Relaxed structures: Rb3AuI2

In Rb3AuI2, every I atom was replaced by Cl or Br. Each began in the structure of Rb3AuI2, and the atoms and the lattice relaxed within its symmetry.

Rb3AuI2 (Immm), relaxed in PBEsol (VASP):
{"group": "Immm", "cell": {"a": 5.062, "b": 7.191, "c": 15.212}, "sites": [["Au", "2d", 0, 0.5, 0], ["I", "4j", 0, 0.5, 0.3308], ["Rb", "2a", 0, 0, 0], ["Rb", "4i", 0, 0, 0.3419]]}

Rb3AuI2 (Immm), relaxed in r2SCAN (VASP):
{"group": "Immm", "cell": {"a": 5.132, "b": 7.29, "c": 15.422}, "sites": [["Au", "2d", 0, 0.5, 0], ["I", "4j", 0, 0.5, 0.3309], ["Rb", "2a", 0, 0, 0], ["Rb", "4i", 0, 0, 0.342]]}

Rb3AuI2 (Immm), relaxed in SG4 (VASP):
{"group": "Immm", "cell": {"a": 5.117, "b": 7.267, "c": 15.379}, "sites": [["Au", "2d", 0, 0.5, 0], ["I", "4j", 0, 0.5, 0.3315], ["Rb", "2a", 0, 0, 0], ["Rb", "4i", 0, 0, 0.3409]]}

Rb3AuI2 (Immm), relaxed in vdW-DF2 (SIESTA):
{"group": "Immm", "cell": {"a": 5.175, "b": 7.331, "c": 15.523}, "sites": [["Au", "2d", 0, 0.5, 0], ["I", "4j", 0, 0.5, 0.3309], ["Rb", "2a", 0, 0, 0], ["Rb", "4i", 0, 0, 0.3411]]}

Rb3AuCl2 (Immm), relaxed in PBEsol (VASP):
{"group": "Immm", "cell": {"a": 4.669, "b": 6.661, "c": 14.215}, "sites": [["Au", "2d", 0, 0.5, 0], ["Cl", "4j", 0, 0.5, 0.3349], ["Rb", "2a", 0, 0, 0], ["Rb", "4i", 0, 0, 0.3241]]}

Rb3AuCl2 (Immm), relaxed in r2SCAN (VASP):
{"group": "Immm", "cell": {"a": 4.726, "b": 6.734, "c": 14.353}, "sites": [["Au", "2d", 0, 0.5, 0], ["Cl", "4j", 0, 0.5, 0.3351], ["Rb", "2a", 0, 0, 0], ["Rb", "4i", 0, 0, 0.324]]}

Rb3AuCl2 (Immm), relaxed in SG4 (VASP):
{"group": "Immm", "cell": {"a": 4.719, "b": 6.741, "c": 14.373}, "sites": [["Au", "2d", 0, 0.5, 0], ["Cl", "4j", 0, 0.5, 0.3346], ["Rb", "2a", 0, 0, 0], ["Rb", "4i", 0, 0, 0.3237]]}

Rb3AuCl2 (Immm), relaxed in vdW-DF2 (SIESTA):
{"group": "Immm", "cell": {"a": 4.784, "b": 6.828, "c": 14.541}, "sites": [["Au", "2d", 0, 0.5, 0], ["Cl", "4j", 0, 0.5, 0.3355], ["Rb", "2a", 0, 0, 0], ["Rb", "4i", 0, 0, 0.3224]]}

Rb3AuBr2 (Immm), relaxed in SG4 (VASP):
{"group": "Immm", "cell": {"a": 4.892, "b": 6.935, "c": 14.761}, "sites": [["Au", "2d", 0, 0.5, 0], ["Br", "4j", 0, 0.5, 0.3339], ["Rb", "2a", 0, 0, 0], ["Rb", "4i", 0, 0, 0.3306]]}

Rb3AuBr2 (Immm), relaxed in vdW-DF2 (SIESTA):
{"group": "Immm", "cell": {"a": 4.951, "b": 7.023, "c": 14.955}, "sites": [["Au", "2d", 0, 0.5, 0], ["Br", "4j", 0, 0.5, 0.3342], ["Rb", "2a", 0, 0, 0], ["Rb", "4i", 0, 0, 0.3299]]}

Rb3AuBr2 (Immm), held on the lattice of Rb3AuI2, relaxed in HSE06 (VASP):
{"group": "Immm", "cell": {"a": 5.198, "b": 7.374, "c": 15.614}, "sites": [["Au", "2d", 0, 0.5, 0], ["Br", "4j", 0, 0.5, 0.3331], ["Rb", "2a", 0, 0, 0], ["Rb", "4i", 0, 0, 0.3272]]}

Rb3AuBr2 (Immm), held on the lattice of Rb3AuI2, relaxed in PBEsol (VASP):
{"group": "Immm", "cell": {"a": 5.062, "b": 7.191, "c": 15.212}, "sites": [["Au", "2d", 0, 0.5, 0], ["Br", "4j", 0, 0.5, 0.3335], ["Rb", "2a", 0, 0, 0], ["Rb", "4i", 0, 0, 0.3298]]}

Rb3AuBr2 (Immm), held on the lattice of Rb3AuI2, relaxed in r2SCAN (VASP):
{"group": "Immm", "cell": {"a": 5.132, "b": 7.291, "c": 15.423}, "sites": [["Au", "2d", 0, 0.5, 0], ["Br", "4j", 0, 0.5, 0.3335], ["Rb", "2a", 0, 0, 0], ["Rb", "4i", 0, 0, 0.3299]]}

Rb3AuBr2 (Immm), held on the lattice of Rb3AuI2, relaxed in SG4 (VASP):
{"group": "Immm", "cell": {"a": 5.117, "b": 7.267, "c": 15.378}, "sites": [["Au", "2d", 0, 0.5, 0], ["Br", "4j", 0, 0.5, 0.3333], ["Rb", "2a", 0, 0, 0], ["Rb", "4i", 0, 0, 0.3292]]}

Rb3AuBr2 (Immm), held on the lattice of Rb3AuI2, relaxed in vdW-DF2 (SIESTA):
{"group": "Immm", "cell": {"a": 5.175, "b": 7.333, "c": 15.523}, "sites": [["Au", "2d", 0, 0.5, 0], ["Br", "4j", 0, 0.5, 0.3338], ["Rb", "2a", 0, 0, 0], ["Rb", "4i", 0, 0, 0.3297]]}
